Relaxed structures from a DFT study of these cases:
- an O vacancy with added 2 H near the interface of amorphous HfO2 on amorphous InGa3Zn2O8
- an O vacancy near the interface of amorphous HfO2 on amorphous InGa3Zn2O8

They can include metastable forms and reference structures, such as a clean host or a free molecule. Learned potentials proposed many of the starting structures, and made any amorphous part.

A periodic cell (Ga30H2Hf40In10O159Zn20, charge +4), relaxed in r2SCAN:
261
Lattice="11 0 0 0 11 0 0 0 25.96" pbc="T T T"
O 6.239 8.452 0.046
Ga 0.92 4.848 0.159
O 0.746 1.347 0.402
Ga 1.829 9.379 0.525
O 4.223 0.025 0.703
O 4.542 5.758 0.724
O 0.443 8.165 0.916
O 3.443 8.448 0.91
Zn 4.802 1.886 1.03
In 9.82 2.342 1.008
O 10.307 5.847 0.992
O 7.771 9.951 1.36
Zn 7.299 0.835 1.592
O 1.857 5.507 1.69
O 7.221 5.822 1.678
Zn 7.101 7.977 1.745
In 9.874 9.751 1.764
Zn 5.717 4.566 1.943
O 1.202 10.372 1.991
Ga 1.554 1.258 2.098
O 6.354 2.625 2.075
Ga 4.509 9.748 2.052
Ga 0.551 6.77 2.283
O 9.509 0.817 2.423
O 3.297 1.988 2.439
O 0.753 3.02 2.417
In 3.514 6.768 2.409
O 9.018 7.738 2.396
Ga 8.903 5.704 2.488
O 9.092 3.716 2.686
Zn 2.637 3.875 2.744
O 5.278 8.071 2.836
O 5.813 0.053 2.954
O 1.756 7.819 3.209
O 4.324 4.94 3.32
Zn 7.553 2.855 3.576
Ga 10.765 3.974 3.62
O 10.668 5.8 3.626
O 3.445 10.017 3.588
Zn 4.112 0.819 3.848
Ga 1.572 9.604 3.781
O 10.423 9.58 3.975
O 1.292 0.749 4.07
O 8.222 5.973 4.325
Ga 6.999 10.652 4.279
In 10.23 0.684 4.417
In 9.142 7.892 4.515
Ga 5.539 7.955 4.656
O 7.212 8.884 4.669
O 2.345 3.909 4.772
O 8.247 1.021 4.859
O 3.417 6.825 4.939
O 6.528 3.523 5.035
O 10.629 2.904 5.127
Ga 3.807 5.051 5.15
In 1.882 2.061 5.54
Ga 7.161 5.155 5.528
O 5.829 6.43 5.655
O 6.149 0.295 5.765
O 1.61 9.346 5.753
O 3.775 1.128 5.951
Ga 2.804 8.01 6.128
Zn 5.154 2.671 6.182
O 4.581 8.802 6.245
O 9.682 7.795 6.51
H 0.729 10.83 6.577
O 0.149 0.612 6.694
Ga 7.637 1.095 6.699
Ga 4.798 10.605 6.734
Ga 10.362 3.509 6.841
O 4.213 4.299 6.821
Zn 0.301 8.576 7.013
H 1.81 3.907 7.199
O 7.867 5.12 7.264
O 1.276 3.106 7.358
Zn 5.604 7.294 7.35
O 6.457 2.249 7.547
O 10.445 5.188 7.463
O 9.219 2.263 7.575
Ga 8.966 6.59 7.691
O 1.923 7.439 7.709
O 8.398 10.7 7.707
O 7.322 7.66 8.21
Ga 10.008 0.441 8.309
O 5.691 10.494 8.336
Zn 0.725 5.907 8.623
In 7.754 3.518 8.711
Ga 4.419 4.489 8.711
O 4.517 6.474 8.735
O 0.157 9.746 8.673
Ga 7.308 9.479 8.781
Zn 5.521 1.392 9.141
Zn 1.898 2.412 9.067
O 3.847 2.753 9.123
O 10.085 6.974 9.327
Ga 2.915 7.236 9.425
O 3.545 9.051 9.394
O 6.08 4.562 9.609
Ga 1.875 9.782 9.568
O 2.224 5.498 9.723
O 1.958 0.55 9.875
O 9.91 0.991 10.077
O 7.176 1.956 10.072
In 6.272 6.627 10.144
Ga 10.401 8.744 10.152
O 8.704 9.482 10.152
O 6.275 8.862 10.382
O 8.795 4.159 10.48
O 1.385 8.147 10.497
Ga 4.721 9.819 10.728
O 4.822 0.625 10.764
O 1.208 2.946 10.759
Ga 9.446 5.869 10.815
Ga 8.286 0.846 11.047
O 8.055 6.937 11.148
Zn 0.546 0.691 11.205
In 3.392 1.97 11.288
Zn 7.106 3.395 11.538
Ga 1.802 4.678 11.5
O 10.931 5.222 11.635
O 3.557 4.006 11.652
O 4.954 6.702 11.739
Ga 7.733 8.852 11.723
O 10.965 9.634 11.826
In 10.136 3.147 12.084
O 7.533 10.679 12.256
O 4.258 9.267 12.375
O 8.265 2.074 12.494
Ga 4.692 5.104 12.516
Ga 1.045 8.074 12.52
O 2.01 6.373 12.778
O 2.653 0.867 12.859
O 10.865 1.327 12.858
O 6.203 4.182 12.944
O 10.436 7.355 13.24
Zn 5.53 8.013 13.189
O 1.249 3.729 13.28
O 7.428 8.188 13.383
Zn 10.299 10.453 13.476
Zn 3.356 10.199 13.705
O 9.635 4.237 13.804
Hf 0.191 5.536 13.868
Hf 7.329 0.837 14.127
Hf 1.505 1.931 14.138
O 1.95 8.638 14.092
O 4.261 5.316 14.339
Zn 8.787 7.38 14.528
O 5.648 2.073 14.695
Hf 3.088 6.971 14.73
O 8.861 10.697 14.742
Hf 5.704 4.072 15.043
O 4.811 8.01 14.968
O 0.515 10.897 15.017
O 6.037 10.647 15.248
O 8.392 2.171 15.336
O 1.606 5.672 15.351
O 2.956 2.457 15.478
O 7.309 5.099 15.573
O 10.031 5.978 15.582
O 3.207 10.619 15.554
O 0.289 2.304 15.715
Hf 9.105 4.098 15.837
Hf 9.888 0.897 16.095
Hf 4.549 1.012 16.127
O 7.893 7.879 16.169
Hf 1.437 9.518 16.215
Hf 6.125 8.9 16.422
O 2.605 7.715 16.601
O 10.923 8.118 16.685
O 5.358 4.004 17.004
O 10.925 4.173 17.077
Hf 0.659 6.241 17.092
Hf 1.785 3.04 17.154
O 5.428 7.241 17.531
O 10.197 10.414 17.455
O 5.929 1.264 17.588
O 8.403 4.319 17.727
Hf 9.101 8.533 17.735
Hf 6.829 5.7 17.784
O 7.489 9.781 17.837
O 3.467 1.916 17.879
O 9.476 1.865 17.866
O 4.915 9.777 17.899
O 2.121 10.099 17.932
O 2.166 4.864 18.007
Hf 3.642 8.136 18.427
O 1.01 1.809 18.539
O 8.219 6.899 18.688
Hf 5.264 2.897 18.776
Hf 10.025 3.684 18.913
O 10.732 5.801 18.916
O 1.625 7.543 18.984
Hf 10.066 0.449 19.227
Hf 6.399 10.991 19.19
Hf 2.668 0.534 19.318
O 6.047 4.833 19.39
O 10.12 8.487 19.529
O 3.817 6.518 19.674
O 6.901 2.143 19.785
Hf 1.772 5.653 19.923
O 4.625 0.968 19.979
O 3.249 9.464 20.092
O 8.354 10.833 20.095
O 0.757 10.845 20.198
O 0.717 3.922 20.319
O 8.848 4.57 20.291
O 9.84 2.11 20.442
O 4.182 3.475 20.415
Hf 9.46 6.541 20.446
Hf 0.952 8.813 20.507
O 6.132 9.766 20.888
O 2.372 1.625 21.13
Hf 4.749 5.36 21.142
Hf 7.616 3.269 21.279
O 0.401 6.821 21.276
O 8.049 7.709 21.325
Hf 0.558 2.291 21.498
O 2.663 5.606 21.742
Hf 4.376 9.068 21.841
Hf 8.077 9.658 21.775
O 10.261 9.468 21.921
Hf 4.23 2.03 21.962
O 6.645 4.925 21.965
O 5.29 7.2 22.02
O 2.285 8.463 22.14
O 6.243 2.153 22.526
O 9.14 5.747 22.538
O 4.269 10.984 22.523
O 8.725 2.794 22.922
O 4.261 3.981 22.883
Hf 7.23 6.7 22.936
O 0.525 3.469 23.119
Hf 1.648 6.789 23.055
O 0.431 0.941 23.227
O 7.118 8.752 23.46
O 8.655 10.761 23.475
Hf 10.656 10.159 23.708
Hf 9.712 4.335 23.818
O 3.211 1.736 24.008
O 0.361 8.224 23.993
O 4.26 8.941 24.01
Hf 7.12 2.225 24.396
O 3.098 6.351 24.419
O 0.324 5.795 24.529
O 5.805 5.974 24.46
Hf 3.959 10.881 24.543
Hf 1.329 2.163 24.629
O 6.1 0.334 24.774
Hf 4.158 4.478 24.753
O 8.429 6.773 24.788
O 1.948 10.331 24.947
O 8.074 3.963 25.027
Hf 7.513 9.921 25.109
Hf 4.637 7.462 25.306
O 5.444 3.024 25.445
Hf 10.209 7.36 25.383
O 10.714 3.496 25.531
O 2.371 3.805 25.499
O 9.613 9.441 25.491
Zn 7.248 5.518 25.755
O 8.279 1.308 25.871

A periodic cell (Ga30H2Hf40In10O159Zn20, charge +2), relaxed in r2SCAN:
261
Lattice="11 0 0 0 11 0 0 0 25.96" pbc="T T T"
O 8.155 1.42 0.003
O 6.175 8.436 0.034
Ga 0.815 4.882 0.134
O 0.583 1.338 0.378
Ga 1.751 9.377 0.554
O 4.231 0.03 0.692
Zn 4.691 1.925 0.737
O 4.439 5.807 0.809
O 10.202 5.866 0.941
O 0.371 8.166 0.852
O 3.389 8.511 0.963
In 9.73 2.436 1.081
O 7.646 9.975 1.297
O 1.753 5.585 1.633
Zn 7.255 0.836 1.718
O 7.118 5.816 1.667
Zn 7.015 7.99 1.762
In 9.732 9.817 1.756
O 1.061 10.41 1.95
Ga 1.41 1.299 2.095
O 3.139 2.123 2.104
Zn 5.604 4.643 2.085
Ga 4.481 9.825 2.095
Ga 0.427 6.815 2.243
O 6.062 2.615 2.269
O 0.567 3.069 2.322
O 8.934 7.782 2.337
O 9.257 0.89 2.506
Zn 2.485 3.94 2.525
Ga 8.812 5.721 2.496
In 3.406 6.821 2.526
O 8.986 3.782 2.683
O 5.2 8.131 2.9
O 5.73 0.074 3.045
O 1.624 7.898 3.126
Zn 4.614 1.746 3.358
O 4.109 4.842 3.371
O 3.241 10.176 3.492
O 10.54 5.849 3.584
Zn 7.587 2.874 3.676
Ga 10.824 4.035 3.722
Ga 1.314 9.661 3.744
O 10.286 9.633 3.874
O 1.095 0.833 4.006
O 8.039 6.153 4.236
H 3.655 9.899 4.337
In 9.983 0.722 4.54
In 9.08 7.962 4.51
O 1.841 4.01 4.576
Ga 6.672 10.727 4.579
Ga 5.56 7.99 4.737
O 7.162 8.992 4.729
O 3.196 6.772 4.85
O 7.899 1.093 4.986
O 6.466 3.71 4.959
O 10.287 2.895 5.058
Ga 3.352 5.011 5.143
O 3.94 1.896 5.213
In 1.799 2.102 5.45
Ga 7.147 5.288 5.535
H 4.483 1.14 5.603
O 1.504 9.332 5.58
O 4.273 8.987 5.721
O 5.802 6.538 5.804
Ga 2.64 8.008 6.047
O 5.74 0.323 6.074
Zn 5.186 3.17 6.297
O 10.373 0.183 6.501
O 9.718 7.829 6.463
O 3.903 4.487 6.837
Zn 10.991 9.309 6.77
Ga 7.508 1.141 6.885
Ga 10.323 3.354 6.853
O 8.041 5.023 7.123
Ga 4.678 10.196 7.114
O 0.979 2.555 7.247
O 10.604 5.089 7.3
Zn 5.781 7.29 7.546
O 9.025 2.28 7.636
O 6.324 2.375 7.601
Ga 9.191 6.479 7.622
O 2.077 7.47 7.714
O 5.937 9.172 7.891
O 8.082 10.821 8.092
Ga 9.901 0.368 8.31
Zn 0.952 5.913 8.309
O 7.613 7.281 8.443
O 0.098 9.87 8.647
In 7.722 3.63 8.741
Ga 4.134 4.736 8.827
Zn 1.706 2.603 8.937
O 4.555 6.65 8.924
Ga 7.551 9.155 8.852
Ga 3.213 10.696 8.961
O 3.726 2.894 9.111
O 10.276 6.809 9.227
Zn 5.433 1.892 9.268
O 5.975 4.595 9.524
Ga 2.871 7.442 9.456
O 2.396 5.461 9.585
O 1.966 0.743 9.781
O 3.523 9.116 9.93
Ga 10.762 8.643 9.974
O 9.898 1.033 10.084
O 4.594 0.449 10.23
O 7.097 2.089 10.219
O 8.978 9.215 10.185
In 6.375 6.56 10.258
O 8.888 4.146 10.464
O 6.49 8.805 10.48
O 1.332 7.756 10.584
O 1.241 3.103 10.724
Ga 9.599 5.858 10.723
Ga 4.972 9.741 10.934
Zn 0.529 0.287 10.977
Ga 8.297 0.917 11.019
In 3.211 2.007 11.161
O 8.175 6.781 11.315
Ga 1.902 4.811 11.392
O 3.624 4.035 11.617
Zn 7.382 3.501 11.704
O 0.024 5.226 11.688
Ga 8.014 8.769 11.737
O 5.125 6.733 11.943
O 0.129 9.551 11.851
In 10.38 3.047 12.023
O 7.651 10.667 12.197
O 8.449 2.049 12.532
Ga 4.75 5.076 12.549
Ga 1.163 7.996 12.473
O 0.158 1.204 12.716
O 4.928 9.602 12.692
O 2.16 6.27 12.804
O 2.993 0.93 12.891
O 6.263 4.154 13.009
O 1.355 3.63 13.324
Zn 5.837 7.986 13.336
O 10.661 7.33 13.403
Zn 10.443 10.42 13.429
O 7.72 8.268 13.455
Zn 3.482 10.175 13.696
O 9.762 4.123 13.816
Hf 0.3 5.442 13.865
O 2.188 8.601 13.998
Hf 7.438 0.74 14.101
Hf 1.654 1.847 14.103
O 4.302 5.215 14.384
Zn 9.014 7.412 14.585
O 5.771 1.996 14.711
Hf 3.2 6.902 14.722
O 8.996 10.662 14.706
O 4.948 7.891 15.031
O 0.605 10.797 15.02
Hf 5.735 3.982 15.065
O 8.494 2.1 15.345
O 6.169 10.588 15.322
O 1.691 5.637 15.371
O 3.103 2.431 15.486
O 7.337 5.023 15.603
O 10.092 5.915 15.599
O 3.297 10.57 15.571
O 0.461 2.182 15.736
Hf 9.135 4.054 15.805
Hf 9.992 0.844 16.09
Hf 4.638 0.958 16.12
O 7.963 7.829 16.192
Hf 1.561 9.449 16.186
Hf 6.197 8.838 16.466
O 2.706 7.676 16.601
O 10.994 8.079 16.689
Hf 1.86 2.99 17.131
O 5.411 3.972 17.058
O 10.967 4.097 17.054
Hf 0.681 6.173 17.071
O 10.178 10.366 17.473
O 5.971 1.219 17.617
O 5.494 7.182 17.605
O 8.459 4.267 17.74
Hf 9.154 8.483 17.743
Hf 6.867 5.615 17.813
O 9.546 1.818 17.867
O 3.516 1.861 17.88
O 4.954 9.721 17.936
O 7.525 9.7 17.906
O 2.144 10.071 17.922
O 2.185 4.824 18.015
Hf 3.692 8.078 18.439
O 1.079 1.796 18.555
O 8.25 6.844 18.711
Hf 5.277 2.843 18.799
Hf 10.072 3.64 18.901
O 10.759 5.767 18.913
O 1.663 7.519 18.998
Hf 10.056 0.398 19.24
Hf 6.403 10.938 19.203
Hf 2.675 0.51 19.308
O 6.129 4.742 19.46
O 10.137 8.458 19.552
O 3.836 6.434 19.659
O 6.913 2.1 19.798
Hf 1.777 5.622 19.918
O 4.627 0.944 20
O 3.261 9.414 20.101
O 8.34 10.817 20.115
O 0.768 10.802 20.182
O 0.742 3.899 20.336
O 8.899 4.532 20.315
O 9.879 2.067 20.428
O 4.173 3.453 20.422
Hf 9.451 6.525 20.456
Hf 0.976 8.787 20.495
O 6.111 9.756 20.913
O 2.368 1.582 21.141
Hf 7.564 3.308 21.245
Hf 4.723 5.335 21.168
O 0.39 6.811 21.278
O 8.041 7.714 21.342
Hf 0.563 2.268 21.502
O 2.65 5.632 21.754
Hf 8.055 9.667 21.8
Hf 4.361 9.056 21.863
O 10.209 9.514 21.936
Hf 4.208 2.009 21.976
O 6.607 4.933 22.015
O 5.262 7.192 22.007
O 2.254 8.476 22.16
O 6.206 2.164 22.505
O 9.102 5.775 22.544
O 4.224 10.973 22.543
O 8.691 2.792 22.878
O 4.193 3.966 22.887
Hf 7.184 6.721 22.952
O 0.501 3.466 23.112
Hf 1.595 6.805 23.059
O 0.409 0.946 23.234
O 7.051 8.778 23.448
O 8.592 10.812 23.503
Hf 10.604 10.183 23.729
Hf 9.682 4.33 23.779
O 0.287 8.241 23.974
O 4.212 8.913 24.028
O 3.171 1.729 24.073
Hf 7.122 2.234 24.363
O 3.03 6.36 24.436
O 0.246 5.815 24.494
O 5.705 5.987 24.488
Hf 3.887 10.845 24.551
O 6.037 0.367 24.749
Hf 1.259 2.177 24.66
Hf 4.089 4.515 24.736
O 8.318 6.817 24.79
O 8.02 4.008 24.949
O 1.892 10.322 24.966
Hf 7.42 9.937 25.112
O 5.452 3.105 25.396
Hf 10.117 7.381 25.362
Hf 4.546 7.464 25.397
O 10.637 3.509 25.506
O 2.297 3.837 25.496
O 9.532 9.467 25.486
Zn 7.172 5.51 25.755

A periodic cell (Ga30H2Hf40In10O159Zn20, charge +2), relaxed in r2SCAN:
261
Lattice="11 0 0 0 11 0 0 0 25.96" pbc="T T T"
O 8.149 1.434 0.004
O 6.167 8.435 0.029
Ga 0.804 4.887 0.139
O 0.583 1.352 0.366
Ga 1.751 9.369 0.51
O 4.223 0.022 0.684
Zn 4.687 1.926 0.787
O 4.429 5.799 0.797
O 10.194 5.862 0.946
O 0.386 8.154 0.859
O 3.374 8.497 0.97
In 9.729 2.437 1.088
O 7.621 9.99 1.291
O 1.742 5.594 1.647
Zn 7.235 0.855 1.714
O 7.102 5.808 1.657
Zn 7.004 7.986 1.748
In 9.709 9.824 1.746
O 1.063 10.418 1.895
Ga 1.414 1.31 2.078
O 3.135 2.123 2.1
Zn 5.6 4.616 2.08
Ga 4.487 9.824 2.083
O 6.041 2.585 2.291
O 0.56 3.069 2.33
Ga 0.413 6.818 2.251
O 8.92 7.787 2.31
O 9.288 0.859 2.489
Zn 2.495 3.939 2.521
Ga 8.786 5.685 2.492
In 3.398 6.821 2.53
O 8.971 3.764 2.686
O 5.194 8.128 2.896
O 5.713 0.053 3.05
O 1.594 7.887 3.197
O 4.109 4.867 3.358
Zn 4.582 1.717 3.462
O 3.219 10.138 3.476
O 10.492 5.869 3.584
Ga 1.302 9.68 3.645
Zn 7.571 2.885 3.708
Ga 10.86 4.064 3.742
O 10.329 9.602 3.882
O 1.109 0.798 4.005
O 7.982 6.129 4.225
H 3.66 9.912 4.319
In 10.013 0.73 4.53
O 1.788 4.109 4.547
In 9.077 7.913 4.463
Ga 6.715 10.752 4.553
Ga 5.602 8.014 4.719
O 7.2 9.003 4.694
O 3.194 6.75 4.872
O 7.956 1.117 4.95
O 6.424 3.686 4.985
O 10.312 2.897 5.054
Ga 3.396 4.972 5.142
O 3.842 1.944 5.179
In 1.84 2.178 5.401
Ga 7.088 5.266 5.548
O 1.541 9.351 5.641
O 4.288 9.014 5.725
O 5.802 6.583 5.817
H 1.856 10.175 6.042
O 5.908 0.306 6.104
Ga 2.763 7.939 6.125
Zn 5.105 2.908 6.247
O 9.737 7.743 6.408
O 10.45 0.139 6.489
O 3.965 4.457 6.822
Zn 10.811 9.24 6.834
Ga 7.52 1.117 6.879
Ga 10.348 3.341 6.851
O 8.032 5.018 7.118
Ga 4.725 10.299 7.071
O 0.991 2.534 7.23
O 10.603 5.071 7.332
Zn 5.787 7.358 7.549
O 9.062 2.248 7.632
O 6.354 2.374 7.609
Ga 9.182 6.45 7.627
O 2.062 7.489 7.733
O 5.901 9.23 7.955
O 8.149 10.796 8.072
Ga 9.94 0.405 8.304
Zn 0.945 5.893 8.352
O 7.624 7.314 8.418
O 0.114 9.861 8.647
In 7.731 3.618 8.727
Ga 4.17 4.729 8.768
Zn 1.733 2.607 8.915
O 4.562 6.656 8.899
Ga 7.556 9.177 8.863
Ga 3.232 10.699 8.95
O 3.744 2.897 9.114
O 10.276 6.818 9.222
Zn 5.45 1.891 9.261
O 5.99 4.598 9.52
Ga 2.884 7.43 9.476
O 2.415 5.463 9.583
O 1.977 0.742 9.766
O 3.526 9.116 9.918
Ga 10.773 8.655 9.998
O 9.921 1.034 10.09
O 4.606 0.445 10.216
O 7.115 2.078 10.217
In 6.379 6.559 10.245
O 8.989 9.218 10.203
O 8.898 4.143 10.45
O 6.503 8.799 10.489
O 1.337 7.749 10.59
O 1.251 3.103 10.707
Ga 9.604 5.855 10.719
Ga 4.978 9.736 10.921
Zn 0.558 0.302 10.987
Ga 8.316 0.911 11.023
In 3.225 2.008 11.149
O 8.177 6.776 11.305
Ga 1.914 4.802 11.391
O 3.628 4.026 11.634
Zn 7.388 3.496 11.693
O 0.034 5.226 11.679
Ga 8.02 8.763 11.745
O 5.122 6.735 11.927
O 0.153 9.56 11.852
In 10.387 3.05 12.013
O 7.662 10.665 12.202
O 8.459 2.05 12.53
Ga 4.762 5.077 12.541
Ga 1.173 7.995 12.478
O 0.162 1.209 12.717
O 4.925 9.599 12.68
O 2.167 6.271 12.805
O 2.992 0.928 12.878
O 6.277 4.159 13.001
O 1.359 3.634 13.313
Zn 5.833 7.985 13.328
O 10.661 7.332 13.393
Zn 10.45 10.424 13.428
O 7.718 8.255 13.457
Zn 3.489 10.179 13.692
O 9.768 4.127 13.81
Hf 0.305 5.444 13.859
O 2.193 8.602 14.004
Hf 7.446 0.742 14.1
Hf 1.662 1.853 14.097
O 4.315 5.22 14.378
Zn 9.014 7.405 14.587
O 5.777 1.999 14.704
Hf 3.205 6.9 14.724
O 9.005 10.663 14.705
O 4.95 7.896 15.028
O 0.614 10.802 15.019
Hf 5.747 3.985 15.058
O 8.5 2.102 15.342
O 6.175 10.591 15.319
O 1.695 5.634 15.368
O 3.108 2.436 15.479
O 7.346 5.027 15.596
O 10.098 5.918 15.594
O 3.305 10.574 15.567
O 0.465 2.19 15.726
Hf 9.143 4.056 15.801
Hf 10 0.848 16.087
Hf 4.644 0.964 16.116
O 7.964 7.829 16.194
Hf 1.567 9.451 16.182
Hf 6.199 8.841 16.465
O 2.708 7.673 16.601
O 10.998 8.083 16.685
O 5.418 3.973 17.05
Hf 1.863 2.996 17.126
O 10.97 4.101 17.052
Hf 0.686 6.178 17.068
O 10.183 10.369 17.47
O 5.975 1.222 17.615
O 5.494 7.184 17.601
O 8.462 4.27 17.734
Hf 9.158 8.486 17.741
Hf 6.869 5.619 17.809
O 9.549 1.821 17.863
O 3.519 1.867 17.874
O 4.959 9.722 17.938
O 7.53 9.705 17.904
O 2.154 10.072 17.918
O 2.188 4.829 18.012
Hf 3.693 8.082 18.439
O 1.083 1.798 18.545
O 8.251 6.848 18.71
Hf 5.28 2.847 18.795
Hf 10.072 3.644 18.898
O 10.759 5.772 18.909
O 1.663 7.524 18.998
Hf 10.056 0.4 19.237
Hf 6.404 10.941 19.202
Hf 2.677 0.515 19.302
O 6.129 4.747 19.454
O 10.137 8.463 19.551
O 3.836 6.437 19.657
O 6.914 2.103 19.797
Hf 1.777 5.627 19.916
O 4.627 0.949 19.995
O 3.262 9.417 20.102
O 8.342 10.821 20.116
O 0.769 10.805 20.175
O 0.742 3.902 20.33
O 8.899 4.534 20.312
O 9.881 2.07 20.424
O 4.174 3.458 20.42
Hf 9.45 6.527 20.453
Hf 0.975 8.791 20.496
O 6.111 9.761 20.913
O 2.366 1.587 21.135
Hf 7.563 3.312 21.245
Hf 4.72 5.339 21.169
O 0.387 6.813 21.276
O 8.042 7.719 21.341
Hf 0.562 2.274 21.499
O 2.647 5.635 21.752
Hf 8.057 9.67 21.799
Hf 4.36 9.061 21.864
O 10.216 9.517 21.937
Hf 4.205 2.018 21.973
O 6.606 4.938 22.01
O 5.259 7.198 22.005
O 2.251 8.477 22.161
O 6.202 2.171 22.505
O 9.098 5.779 22.542
O 4.226 10.981 22.538
O 8.688 2.793 22.877
O 4.193 3.973 22.889
Hf 7.181 6.726 22.948
O 0.496 3.477 23.106
Hf 1.588 6.805 23.058
O 0.402 0.955 23.228
O 7.044 8.782 23.443
O 8.597 10.805 23.506
Hf 10.609 10.187 23.729
Hf 9.675 4.333 23.777
O 0.286 8.243 23.984
O 4.204 8.922 24.031
O 3.164 1.74 24.063
Hf 7.109 2.244 24.368
O 3.022 6.362 24.433
O 0.238 5.82 24.497
O 5.698 5.991 24.48
Hf 3.89 10.861 24.543
O 6.036 0.369 24.742
Hf 1.253 2.191 24.651
Hf 4.084 4.511 24.744
O 8.314 6.827 24.789
O 8.006 4.019 24.939
O 1.884 10.328 24.937
Hf 7.414 9.94 25.108
O 5.44 3.097 25.41
Hf 10.112 7.382 25.37
Hf 4.537 7.461 25.391
O 10.625 3.516 25.505
O 2.287 3.847 25.5
O 9.533 9.47 25.496
Zn 7.16 5.518 25.746
